Relaxed structures from a DFT study of the etch step (*O)2SiF2 + COF2(g) → (*O)SiF3 + *OCOF (COF2 breaking the Si-O back bond; once the site has reacted with 1 HF) on α-cristobalite SiO2(101) with 4.9 F per nm²

They can include metastable forms, forms that only their symmetry keeps from distorting, and reference structures, such as a clean host or a free molecule. Many lattices were held, and may come from another functional. Learned potentials proposed many of the starting structures, and made any amorphous part.

A slab (1 C, 11 F, 9 H, 57 O and 32 Si atoms), relaxed in r2SCAN+rVV10 with the first 40 atoms held:
110
Lattice="12.8567 0 0 -2.0524 12.6918 0 0 0 25" pbc="T T F"
H 7.08 2.814 6
H 3.353 5.987 6
H -0.375 9.16 6
H 8.755 12.333 6
H 1.73 0.184 6.474
H 10.859 3.357 6.474
H 7.132 6.53 6.474
H 3.405 9.703 6.474
O 5.86 1.102 7.332
O 2.133 4.275 7.332
O 11.262 7.448 7.332
O 7.535 10.621 7.332
Si 6.589 2.542 7.355
Si 2.862 5.715 7.355
Si -0.866 8.888 7.355
Si 8.264 12.061 7.355
Si 2.254 0.295 7.843
O 9.267 0.518 7.774
Si 11.383 3.467 7.843
O 5.539 3.691 7.774
Si 7.656 6.64 7.843
O 1.812 6.864 7.774
Si 3.929 9.813 7.843
O 10.941 10.037 7.774
O 0 2.816 7.898
O 9.129 5.989 7.898
O 5.402 9.162 7.898
O 1.675 12.335 7.898
Si 5.232 0.017 8.345
O 2.383 1.84 8.29
Si 1.505 3.19 8.345
O 11.512 5.013 8.29
Si 10.634 6.363 8.345
O 7.785 8.186 8.29
Si 6.907 9.536 8.345
O 4.058 11.358 8.29
O 7.806 2.577 8.414
O 4.078 5.75 8.414
O 0.351 8.923 8.414
O 9.481 12.096 8.414
Si 9.103 1.717 8.849
Si 5.378 4.892 8.846
Si 1.65 8.066 8.844
Si 10.78 11.24 8.842
O 10.408 2.673 8.866
O 6.681 5.846 8.868
O 2.954 9.024 8.873
O -0.77 12.192 8.867
O 5.261 0.645 9.834
O 1.524 3.811 9.838
O 10.65 6.991 9.836
O 6.941 10.151 9.836
O 8.889 1.123 10.332
O 5.171 4.292 10.329
O 1.454 7.476 10.332
O 10.586 10.649 10.327
Si 4.708 0.425 11.328
O 0.186 2.11 11.314
Si 0.937 3.54 11.317
O 9.302 5.308 11.312
Si 10.066 6.734 11.32
O 5.716 8.322 11.277
Si 6.346 9.822 11.303
O 2.061 11.617 11.427
O 3.544 1.502 11.652
O -0.093 4.718 11.707
O 9.025 7.897 11.721
H 4.275 10.497 11.706
O 5.164 10.87 11.674
Si 9.498 1.291 11.819
Si 5.762 4.386 11.831
Si 2.056 7.616 11.825
Si -1.665 10.808 11.817
O 10.952 0.605 11.899
O 7.239 3.734 11.897
O 3.524 6.951 11.902
O -0.167 10.192 11.865
O 9.671 2.857 12.196
O 2.223 9.174 12.246
Si 12.455 0.992 12.322
Si 8.742 4.165 12.299
O 5.896 5.92 12.314
Si 5.05 7.282 12.311
Si 1.33 10.515 12.349
O -1.546 12.359 12.252
O 5.882 0.669 12.392
O 2.14 3.574 12.397
O 11.281 6.754 12.387
O 7.555 9.955 12.366
Si 3.43 2.684 12.756
O 4.759 3.585 12.8
Si -0.259 5.914 12.78
O 1.041 6.865 12.822
Si 8.872 9.116 12.779
O 10.223 9.989 12.8
O 8.515 0.559 12.86
Si 7.04 0.552 13.484
F 5.086 7.923 13.749
F 12.507 1.585 13.778
F 8.775 4.718 13.771
F 1.324 11.029 13.834
F 3.243 2.045 14.177
F -0.445 5.316 14.218
F 8.66 8.524 14.217
F 4.807 11.948 14.35
F 6.905 1.785 14.451
O 8.684 11.683 14.6
C 7.742 11.675 15.306
F 7.063 10.62 15.679
F 9.244 0.044 15.857

A slab (1 C, 11 F, 9 H, 57 O and 32 Si atoms), relaxed in r2SCAN+rVV10 with the first 40 atoms held:
110
Lattice="12.8567 0 0 -2.0524 12.6918 0 0 0 25" pbc="T T F"
H 7.08 2.814 6
H 3.353 5.987 6
H -0.375 9.16 6
H 8.755 12.333 6
H 1.73 0.184 6.474
H 10.859 3.357 6.474
H 7.132 6.53 6.474
H 3.405 9.703 6.474
O 5.86 1.102 7.332
O 2.133 4.275 7.332
O 11.262 7.448 7.332
O 7.535 10.621 7.332
Si 6.589 2.542 7.355
Si 2.862 5.715 7.355
Si -0.866 8.888 7.355
Si 8.264 12.061 7.355
Si 2.254 0.295 7.843
O 9.267 0.518 7.774
Si 11.383 3.467 7.843
O 5.539 3.691 7.774
Si 7.656 6.64 7.843
O 1.812 6.864 7.774
Si 3.929 9.813 7.843
O 10.941 10.037 7.774
O 0 2.816 7.898
O 9.129 5.989 7.898
O 5.402 9.162 7.898
O 1.675 12.335 7.898
Si 5.232 0.017 8.345
O 2.383 1.84 8.29
Si 1.505 3.19 8.345
O 11.512 5.013 8.29
Si 10.634 6.363 8.345
O 7.785 8.186 8.29
Si 6.907 9.536 8.345
O 4.058 11.358 8.29
O 7.806 2.577 8.414
O 4.078 5.75 8.414
O 0.351 8.923 8.414
O 9.481 12.096 8.414
Si 9.1 1.716 8.846
Si 1.65 8.064 8.842
Si 10.778 11.238 8.847
O 10.404 2.674 8.871
Si 5.376 4.891 8.85
O 6.685 5.839 8.867
O 2.953 9.021 8.867
O -0.772 12.193 8.867
O 1.527 3.915 9.781
O 10.662 6.968 9.844
O 6.939 10.175 9.825
O 5.277 0.631 9.854
O 8.894 1.121 10.342
O 5.18 4.294 10.342
O 1.453 7.461 10.325
O 10.579 10.646 10.332
O 5.912 8.189 11.19
Si 4.668 0.368 11.324
O 0.657 2.047 11.329
Si 1.121 3.588 11.3
Si 6.422 9.732 11.288
O 1.937 11.597 11.319
O 9.544 5.148 11.364
Si 10.187 6.634 11.351
O 11.26 0.815 11.474
Si 9.732 1.225 11.708
O 3.566 1.501 11.686
O 5.209 10.703 11.705
O 7.34 3.752 11.777
Si 5.845 4.348 11.818
O -0.031 4.595 11.808
O 3.612 6.969 11.781
Si 2.123 7.587 11.791
O 9.089 7.717 11.82
O -0.166 10.077 11.833
Si -1.64 10.741 11.817
Si 12.678 0.999 12.225
O 2.421 3.818 12.227
Si 5.128 7.251 12.238
O 2.237 9.136 12.242
Si 8.819 4.073 12.32
O 7.656 9.843 12.334
Si 1.328 10.459 12.282
O -1.47 12.279 12.284
O 9.65 2.695 12.352
O 5.914 5.859 12.374
O 11.441 6.734 12.362
O 5.802 0.483 12.486
H 4.94 10.699 12.633
Si 3.513 2.748 12.721
O 9.062 0.135 12.773
O 4.961 3.443 12.822
Si -0.142 5.86 12.814
O 1.193 6.759 12.812
Si 8.942 8.99 12.806
O 10.269 9.895 12.799
F 12.558 1.66 13.646
F 5.131 7.987 13.636
C 7.691 12.226 13.738
F 8.761 4.651 13.78
F 1.341 11.03 13.753
Si 6.043 0.223 14.046
O 8.861 12.235 13.953
F 3.068 2.256 14.139
F 4.286 11.377 14.245
F -0.364 5.342 14.277
F 8.705 8.488 14.272
F 6.848 11.545 14.502
F 7.234 1.096 14.557
F 4.812 0.554 14.943

A slab (1 C, 11 F, 9 H, 57 O and 32 Si atoms), relaxed in r2SCAN+rVV10 with the first 40 atoms held:
110
Lattice="12.8567 0 0 -2.0524 12.6918 0 0 0 25" pbc="T T F"
H 7.08 2.814 6
H 3.353 5.987 6
H -0.375 9.16 6
H 8.755 12.333 6
H 1.73 0.184 6.474
H 10.859 3.357 6.474
H 7.132 6.53 6.474
H 3.405 9.703 6.474
O 5.86 1.102 7.332
O 2.133 4.275 7.332
O 11.262 7.448 7.332
O 7.535 10.621 7.332
Si 6.589 2.542 7.355
Si 2.862 5.715 7.355
Si -0.866 8.888 7.355
Si 8.264 12.061 7.355
Si 2.254 0.295 7.843
O 9.267 0.518 7.774
Si 11.383 3.467 7.843
O 5.539 3.691 7.774
Si 7.656 6.64 7.843
O 1.812 6.864 7.774
Si 3.929 9.813 7.843
O 10.941 10.037 7.774
O 0 2.816 7.898
O 9.129 5.989 7.898
O 5.402 9.162 7.898
O 1.675 12.335 7.898
Si 5.232 0.017 8.345
O 2.383 1.84 8.29
Si 1.505 3.19 8.345
O 11.512 5.013 8.29
Si 10.634 6.363 8.345
O 7.785 8.186 8.29
Si 6.907 9.536 8.345
O 4.058 11.358 8.29
O 7.806 2.577 8.414
O 4.078 5.75 8.414
O 0.351 8.923 8.414
O 9.481 12.096 8.414
Si 9.102 1.717 8.845
Si 5.379 4.892 8.847
Si 1.65 8.067 8.844
Si 10.78 11.239 8.845
O 10.408 2.672 8.867
O 6.683 5.844 8.867
O 2.955 9.019 8.868
O -0.772 12.194 8.868
O 5.27 0.646 9.834
O 1.528 3.809 9.838
O 10.661 6.993 9.834
O 6.923 10.177 9.828
O 8.886 1.122 10.327
O 5.184 4.299 10.336
O 1.445 7.478 10.331
O 10.588 10.646 10.332
O 5.835 8.259 11.243
Si 4.71 0.4 11.321
O 0.205 2.104 11.327
Si 0.956 3.534 11.321
O 9.341 5.307 11.325
Si 10.107 6.732 11.327
Si 6.386 9.791 11.299
O 2.027 11.612 11.398
O 3.555 1.489 11.649
O -0.086 4.695 11.723
O 9.068 7.887 11.746
O 5.165 10.784 11.683
Si 9.503 1.291 11.807
Si 5.779 4.376 11.839
O 3.562 6.968 11.831
Si 2.08 7.609 11.812
Si -1.655 10.798 11.821
O 10.954 0.593 11.881
O 7.264 3.737 11.896
O -0.164 10.176 11.871
O 9.699 2.854 12.184
Si 12.457 0.977 12.305
Si 8.77 4.161 12.299
Si 5.081 7.278 12.271
O 2.213 9.153 12.271
Si 1.34 10.503 12.338
O -1.536 12.353 12.25
O 5.881 0.638 12.396
O 2.166 3.571 12.392
O 5.894 5.899 12.358
O 11.335 6.764 12.378
O 7.591 9.932 12.368
H 4.796 10.632 12.563
Si 3.45 2.667 12.752
O 4.79 3.551 12.802
Si -0.222 5.905 12.784
O 1.106 6.814 12.819
Si 8.901 9.103 12.801
O 10.235 10.002 12.824
O 8.511 0.588 12.856
Si 7.045 0.519 13.48
F 5.074 7.981 13.685
F 12.468 1.547 13.781
F 8.805 4.695 13.778
F 1.348 11.04 13.818
F 3.247 2.034 14.174
F -0.43 5.323 14.226
F 8.689 8.522 14.243
F 4.832 11.841 14.25
F 6.876 1.67 14.532
O 8.797 11.856 14.737
C 10.847 0.063 15.496
F 9.982 1.057 15.507
F 11.691 0.251 16.48

A slab (1 C, 11 F, 9 H, 57 O and 32 Si atoms), relaxed in r2SCAN+rVV10 with the first 40 atoms held:
110
Lattice="12.8567 0 0 -2.0524 12.6918 0 0 0 25" pbc="T T F"
H 7.08 2.814 6
H 3.353 5.987 6
H -0.375 9.16 6
H 8.755 12.333 6
H 1.73 0.184 6.474
H 10.859 3.357 6.474
H 7.132 6.53 6.474
H 3.405 9.703 6.474
O 5.86 1.102 7.332
O 2.133 4.275 7.332
O 11.262 7.448 7.332
O 7.535 10.621 7.332
Si 6.589 2.542 7.355
Si 2.862 5.715 7.355
Si -0.866 8.888 7.355
Si 8.264 12.061 7.355
Si 2.254 0.295 7.843
O 9.267 0.518 7.774
Si 11.383 3.467 7.843
O 5.539 3.691 7.774
Si 7.656 6.64 7.843
O 1.812 6.864 7.774
Si 3.929 9.813 7.843
O 10.941 10.037 7.774
O 0 2.816 7.898
O 9.129 5.989 7.898
O 5.402 9.162 7.898
O 1.675 12.335 7.898
Si 5.232 0.017 8.345
O 2.383 1.84 8.29
Si 1.505 3.19 8.345
O 11.512 5.013 8.29
Si 10.634 6.363 8.345
O 7.785 8.186 8.29
Si 6.907 9.536 8.345
O 4.058 11.358 8.29
O 7.806 2.577 8.414
O 4.078 5.75 8.414
O 0.351 8.923 8.414
O 9.481 12.096 8.414
Si 9.103 1.717 8.847
Si 5.379 4.892 8.846
Si 1.65 8.067 8.843
Si 10.78 11.239 8.846
O 10.407 2.673 8.865
O 6.683 5.845 8.867
O 2.956 9.018 8.868
O -0.772 12.193 8.867
O 5.266 0.645 9.835
O 1.529 3.814 9.836
O 10.665 6.991 9.834
O 6.922 10.172 9.831
O 8.896 1.121 10.33
O 5.179 4.301 10.335
O 1.441 7.482 10.332
O 10.588 10.648 10.333
O 5.78 8.264 11.228
Si 4.68 0.397 11.311
O 0.167 2.123 11.302
Si 0.936 3.544 11.312
O 9.286 5.345 11.322
Si 10.085 6.752 11.32
Si 6.35 9.789 11.289
O 1.974 11.616 11.369
O 3.538 1.499 11.635
O 5.136 10.802 11.648
O -0.094 4.721 11.702
O 9.071 7.938 11.709
Si 9.497 1.318 11.815
Si 5.76 4.381 11.843
Si 2.055 7.621 11.82
Si -1.681 10.824 11.83
O 10.939 0.609 11.931
O 7.243 3.739 11.914
O 3.53 6.966 11.866
O -0.201 10.174 11.919
O 9.694 2.889 12.158
O -1.541 12.382 12.232
Si 12.451 1.007 12.317
Si 8.749 4.183 12.296
Si 5.055 7.281 12.276
O 2.195 9.17 12.265
Si 1.313 10.514 12.339
O 5.84 0.6 12.405
O 2.137 3.568 12.394
O 5.875 5.906 12.357
O 11.298 6.762 12.388
O 7.532 9.915 12.382
H 4.679 10.597 12.472
Si 3.425 2.669 12.747
O 4.762 3.559 12.799
Si -0.248 5.912 12.781
O 1.065 6.844 12.824
Si 8.874 9.124 12.794
O 10.176 10.066 12.834
O 8.481 0.645 12.863
Si 7.015 0.544 13.479
F 5.075 7.996 13.685
F 12.516 1.595 13.774
F 8.796 4.709 13.778
F 1.366 11.07 13.812
F 3.233 2.025 14.166
F -0.447 5.311 14.215
F 8.693 8.487 14.218
F 4.867 11.869 14.271
F 6.808 1.697 14.521
O 8.195 11.454 14.84
F 6.672 10.041 15.624
C 7.312 11.184 15.57
F 6.797 11.984 16.478

A slab (1 C, 11 F, 9 H, 57 O and 32 Si atoms), relaxed in r2SCAN+rVV10 with the first 40 atoms held:
110
Lattice="12.8567 0 0 -2.0524 12.6918 0 0 0 25" pbc="T T F"
H 7.08 2.814 6
H 3.353 5.987 6
H -0.375 9.16 6
H 8.755 12.333 6
H 1.73 0.184 6.474
H 10.859 3.357 6.474
H 7.132 6.53 6.474
H 3.405 9.703 6.474
O 5.86 1.102 7.332
O 2.133 4.275 7.332
O 11.262 7.448 7.332
O 7.535 10.621 7.332
Si 6.589 2.542 7.355
Si 2.862 5.715 7.355
Si -0.866 8.888 7.355
Si 8.264 12.061 7.355
Si 2.254 0.295 7.843
O 9.267 0.518 7.774
Si 11.383 3.467 7.843
O 5.539 3.691 7.774
Si 7.656 6.64 7.843
O 1.812 6.864 7.774
Si 3.929 9.813 7.843
O 10.941 10.037 7.774
O 0 2.816 7.898
O 9.129 5.989 7.898
O 5.402 9.162 7.898
O 1.675 12.335 7.898
Si 5.232 0.017 8.345
O 2.383 1.84 8.29
Si 1.505 3.19 8.345
O 11.512 5.013 8.29
Si 10.634 6.363 8.345
O 7.785 8.186 8.29
Si 6.907 9.536 8.345
O 4.058 11.358 8.29
O 7.806 2.577 8.414
O 4.078 5.75 8.414
O 0.351 8.923 8.414
O 9.481 12.096 8.414
Si 9.104 1.716 8.848
Si 5.378 4.892 8.847
Si 1.65 8.067 8.843
Si 10.78 11.238 8.844
O 10.407 2.674 8.865
O 6.683 5.845 8.867
O 2.955 9.019 8.868
O -0.772 12.193 8.868
O 5.264 0.643 9.836
O 1.526 3.814 9.836
O 10.667 6.999 9.831
O 6.924 10.177 9.828
O 8.91 1.112 10.33
O 5.177 4.304 10.338
O 1.44 7.484 10.332
O 10.585 10.642 10.33
O 5.797 8.279 11.245
Si 4.68 0.42 11.318
O 0.152 2.148 11.322
Si 0.932 3.563 11.314
O 9.278 5.361 11.315
Si 10.085 6.761 11.317
Si 6.354 9.809 11.29
O 1.975 11.64 11.405
O 3.535 1.525 11.624
O 5.134 10.815 11.64
O -0.094 4.746 11.694
O 9.075 7.955 11.704
Si 9.492 1.33 11.822
Si 5.758 4.392 11.845
Si 2.057 7.633 11.819
Si -1.677 10.832 11.821
O 7.239 3.75 11.918
O 3.535 6.982 11.859
O -0.201 10.182 11.916
O 10.935 0.621 11.971
O 9.687 2.906 12.125
O -1.536 12.394 12.205
Si 12.455 1.016 12.324
Si 8.747 4.197 12.292
Si 5.058 7.295 12.281
O 2.195 9.182 12.261
O 5.838 0.656 12.409
O 2.132 3.588 12.397
O 5.875 5.918 12.354
O 11.296 6.778 12.388
O 7.543 9.953 12.379
Si 1.311 10.523 12.351
H 4.737 10.664 12.507
Si 3.421 2.687 12.744
O 4.757 3.578 12.806
Si -0.248 5.931 12.779
O 1.067 6.86 12.826
Si 8.875 9.14 12.782
O 10.17 10.096 12.838
O 8.471 0.644 12.856
Si 7.012 0.524 13.482
F 5.068 7.997 13.695
F 12.554 1.556 13.801
F 8.795 4.738 13.766
F 1.341 11.053 13.834
F 3.225 2.033 14.158
F -0.444 5.323 14.212
F 8.68 8.532 14.215
F 4.822 11.816 14.204
F 6.827 1.624 14.587
O 9.948 2.316 15.089
F 9.701 0.191 15.684
C 10 1.461 15.891
F 10.361 1.586 17.146

A slab (1 C, 11 F, 9 H, 57 O and 32 Si atoms), relaxed in r2SCAN+rVV10 with the first 40 atoms held:
110
Lattice="12.8567 0 0 -2.0524 12.6918 0 0 0 25" pbc="T T F"
H 7.08 2.814 6
H 3.353 5.987 6
H -0.375 9.16 6
H 8.755 12.333 6
H 1.73 0.184 6.474
H 10.859 3.357 6.474
H 7.132 6.53 6.474
H 3.405 9.703 6.474
O 5.86 1.102 7.332
O 2.133 4.275 7.332
O 11.262 7.448 7.332
O 7.535 10.621 7.332
Si 6.589 2.542 7.355
Si 2.862 5.715 7.355
Si -0.866 8.888 7.355
Si 8.264 12.061 7.355
Si 2.254 0.295 7.843
O 9.267 0.518 7.774
Si 11.383 3.467 7.843
O 5.539 3.691 7.774
Si 7.656 6.64 7.843
O 1.812 6.864 7.774
Si 3.929 9.813 7.843
O 10.941 10.037 7.774
O 0 2.816 7.898
O 9.129 5.989 7.898
O 5.402 9.162 7.898
O 1.675 12.335 7.898
Si 5.232 0.017 8.345
O 2.383 1.84 8.29
Si 1.505 3.19 8.345
O 11.512 5.013 8.29
Si 10.634 6.363 8.345
O 7.785 8.186 8.29
Si 6.907 9.536 8.345
O 4.058 11.358 8.29
O 7.806 2.577 8.414
O 4.078 5.75 8.414
O 0.351 8.923 8.414
O 9.481 12.096 8.414
Si 9.105 1.717 8.847
Si 5.378 4.892 8.846
Si 1.651 8.067 8.843
Si 10.78 11.24 8.843
O 10.405 2.678 8.864
O 6.682 5.846 8.867
O 2.956 9.022 8.873
O -0.771 12.193 8.867
O 5.258 0.642 9.836
O 1.525 3.825 9.832
O 10.647 6.984 9.839
O 6.934 10.156 9.834
O 8.917 1.107 10.323
O 5.175 4.298 10.333
O 1.448 7.482 10.333
O 10.589 10.643 10.328
Si 4.682 0.438 11.325
O 0.135 2.167 11.301
Si 0.922 3.578 11.308
Si 10.062 6.774 11.328
O 5.711 8.333 11.29
Si 6.316 9.843 11.294
O 9.264 5.368 11.373
O 1.982 11.649 11.416
O 3.533 1.541 11.621
O 5.11 10.876 11.621
O -0.09 4.777 11.686
O 9.052 7.977 11.693
Si 9.489 1.297 11.823
Si 5.749 4.401 11.842
Si 2.05 7.644 11.824
H 4.25 10.468 11.777
Si -1.684 10.847 11.822
O 7.226 3.752 11.928
O 3.514 6.972 11.908
O -0.207 10.187 11.924
O 10.945 0.616 11.963
O 9.669 2.878 12.143
O 2.216 9.208 12.224
O -1.527 12.41 12.194
Si 12.458 1.032 12.316
Si 8.735 4.172 12.31
O 5.885 5.935 12.322
Si 5.039 7.296 12.321
O 5.834 0.656 12.413
O 2.115 3.593 12.398
O 11.276 6.8 12.394
O 7.517 9.995 12.365
Si 1.302 10.535 12.358
Si 3.411 2.702 12.745
O 8.465 0.573 12.816
O 4.735 3.61 12.805
Si -0.262 5.957 12.774
O 1.035 6.911 12.834
Si 8.846 9.173 12.765
O 10.15 10.118 12.83
Si 7.017 0.553 13.489
F 12.579 1.599 13.777
F 8.806 4.647 13.814
F 5.068 7.933 13.76
F 1.333 11.04 13.845
F 3.22 2.045 14.157
F -0.455 5.339 14.203
F 8.645 8.555 14.193
F 6.869 1.796 14.442
F 4.79 11.95 14.354
O 9.799 1.809 15.087
C 9.856 2.766 15.769
F 10.862 3.605 15.837
F 8.926 3.176 16.6

A slab (1 C, 11 F, 9 H, 57 O and 32 Si atoms), relaxed in r2SCAN+rVV10 with the first 40 atoms held:
110
Lattice="12.8567 0 0 -2.0524 12.6918 0 0 0 25" pbc="T T F"
H 7.08 2.814 6
H 3.353 5.987 6
H -0.375 9.16 6
H 8.755 12.333 6
H 1.73 0.184 6.474
H 10.859 3.357 6.474
H 7.132 6.53 6.474
H 3.405 9.703 6.474
O 5.86 1.102 7.332
O 2.133 4.275 7.332
O 11.262 7.448 7.332
O 7.535 10.621 7.332
Si 6.589 2.542 7.355
Si 2.862 5.715 7.355
Si -0.866 8.888 7.355
Si 8.264 12.061 7.355
Si 2.254 0.295 7.843
O 9.267 0.518 7.774
Si 11.383 3.467 7.843
O 5.539 3.691 7.774
Si 7.656 6.64 7.843
O 1.812 6.864 7.774
Si 3.929 9.813 7.843
O 10.941 10.037 7.774
O 0 2.816 7.898
O 9.129 5.989 7.898
O 5.402 9.162 7.898
O 1.675 12.335 7.898
Si 5.232 0.017 8.345
O 2.383 1.84 8.29
Si 1.505 3.19 8.345
O 11.512 5.013 8.29
Si 10.634 6.363 8.345
O 7.785 8.186 8.29
Si 6.907 9.536 8.345
O 4.058 11.358 8.29
O 7.806 2.577 8.414
O 4.078 5.75 8.414
O 0.351 8.923 8.414
O 9.481 12.096 8.414
Si 5.378 4.893 8.846
Si 1.651 8.067 8.846
Si 10.776 11.238 8.842
Si 9.097 1.71 8.855
O 10.406 2.666 8.869
O 6.683 5.844 8.867
O 2.953 9.024 8.867
O -0.771 12.191 8.869
O 5.262 0.626 9.849
O 1.556 3.864 9.814
O 10.66 6.998 9.832
O 6.951 10.175 9.823
O 8.863 1.111 10.343
O 5.184 4.295 10.334
O 1.462 7.481 10.336
O 10.559 10.642 10.32
Si 4.628 0.42 11.302
O 0.426 2.092 11.31
Si 1.03 3.585 11.311
O 9.398 5.276 11.328
Si 10.119 6.723 11.328
O 5.81 8.321 11.282
Si 6.382 9.844 11.296
O 1.943 11.655 11.47
O 11.119 0.667 11.618
O 3.545 1.576 11.608
O 5.206 10.895 11.6
O -0.073 4.683 11.728
Si 9.623 1.256 11.758
Si 5.818 4.401 11.82
Si 2.091 7.622 11.821
O 9.058 7.858 11.755
O -0.173 10.101 11.782
Si -1.647 10.764 11.794
O 7.296 3.756 11.851
O 3.573 6.985 11.854
Si 12.576 0.976 12.223
O 9.711 2.811 12.19
O -1.469 12.315 12.229
Si 8.8 4.132 12.289
O 5.929 5.93 12.313
Si 5.092 7.3 12.294
O 2.214 9.171 12.277
O 5.822 0.73 12.424
O 2.247 3.706 12.372
O 11.354 6.771 12.369
O 7.611 9.965 12.353
Si 1.284 10.478 12.36
H 4.726 10.846 12.443
Si 3.484 2.747 12.734
O 4.852 3.578 12.813
Si -0.21 5.905 12.783
O 1.115 6.816 12.818
Si 8.9 9.096 12.786
O 10.246 9.979 12.809
O 8.89 0.411 12.934
C 6.017 0.106 13.564
F 12.463 1.55 13.686
F 5.102 7.937 13.735
F 8.821 4.659 13.771
F 1.115 10.97 13.841
O 3.792 11.645 13.819
F 3.263 2.067 14.133
F -0.426 5.324 14.224
F 8.669 8.547 14.237
F 8.784 11.975 14.28
Si 7.314 12.524 14.36
F 6.485 0.962 14.463
F 6.378 11.354 14.795
F 9.331 0.96 15.442

A slab (1 C, 11 F, 9 H, 57 O and 32 Si atoms), relaxed in r2SCAN+rVV10 with the first 40 atoms held:
110
Lattice="12.8567 0 0 -2.0524 12.6918 0 0 0 25" pbc="T T F"
H 7.08 2.814 6
H 3.353 5.987 6
H -0.375 9.16 6
H 8.755 12.333 6
H 1.73 0.184 6.474
H 10.859 3.357 6.474
H 7.132 6.53 6.474
H 3.405 9.703 6.474
O 5.86 1.102 7.332
O 2.133 4.275 7.332
O 11.262 7.448 7.332
O 7.535 10.621 7.332
Si 6.589 2.542 7.355
Si 2.862 5.715 7.355
Si -0.866 8.888 7.355
Si 8.264 12.061 7.355
Si 2.254 0.295 7.843
O 9.267 0.518 7.774
Si 11.383 3.467 7.843
O 5.539 3.691 7.774
Si 7.656 6.64 7.843
O 1.812 6.864 7.774
Si 3.929 9.813 7.843
O 10.941 10.037 7.774
O 0 2.816 7.898
O 9.129 5.989 7.898
O 5.402 9.162 7.898
O 1.675 12.335 7.898
Si 5.232 0.017 8.345
O 2.383 1.84 8.29
Si 1.505 3.19 8.345
O 11.512 5.013 8.29
Si 10.634 6.363 8.345
O 7.785 8.186 8.29
Si 6.907 9.536 8.345
O 4.058 11.358 8.29
O 7.806 2.577 8.414
O 4.078 5.75 8.414
O 0.351 8.923 8.414
O 9.481 12.096 8.414
Si 9.1 1.715 8.846
Si 5.377 4.892 8.847
Si 1.65 8.064 8.846
Si 10.778 11.239 8.843
O 10.406 2.671 8.87
O 6.682 5.844 8.867
O 2.951 9.025 8.866
O -0.773 12.197 8.868
O 1.536 3.872 9.806
O 10.668 7.002 9.83
O 6.969 10.171 9.823
O 5.236 0.628 9.851
O 8.887 1.111 10.336
O 5.188 4.291 10.335
O 1.466 7.462 10.331
O 10.59 10.643 10.327
Si 1.095 3.627 11.333
O 9.483 5.25 11.346
Si 10.156 6.717 11.334
O 5.73 8.416 11.303
Si 6.407 9.885 11.315
Si 4.715 0.447 11.359
O 0.572 2.111 11.443
O 11.214 0.74 11.512
O 2.039 11.684 11.566
Si 9.702 1.26 11.72
O 5.26 10.942 11.719
O 3.648 1.584 11.772
O 7.343 3.789 11.794
Si 5.87 4.439 11.799
O -0.037 4.687 11.77
O 3.59 6.951 11.839
Si 2.117 7.609 11.807
O 9.078 7.834 11.769
O -0.111 10.137 11.781
Si -1.601 10.76 11.796
H 5.557 11.827 11.966
Si 12.627 0.98 12.244
O 9.726 2.788 12.227
O 5.989 5.984 12.237
O 2.266 9.16 12.229
O 6.072 0.743 12.292
O 2.373 3.835 12.297
Si 8.834 4.125 12.298
Si 5.093 7.32 12.289
O 7.662 9.957 12.34
O -1.445 12.305 12.252
O 11.4 6.8 12.361
Si 1.352 10.47 12.375
O 9.018 0.295 12.83
Si 3.544 2.851 12.784
O 4.946 3.628 12.848
Si -0.18 5.927 12.804
O 1.149 6.831 12.833
Si 8.943 9.084 12.788
O 10.3 9.951 12.803
C 6.1 0.878 13.612
F 12.379 1.466 13.721
F 8.82 4.659 13.774
F 5.099 7.879 13.759
F 1.215 10.863 13.888
F 5.084 0.206 14.175
O 6.892 1.486 14.247
F 3.21 2.324 14.222
F -0.414 5.367 14.249
F 8.705 8.548 14.242
F 8.634 11.751 14.401
Si 7.279 12.547 14.354
F 6.126 11.606 14.825
F 9.496 1.085 15.297
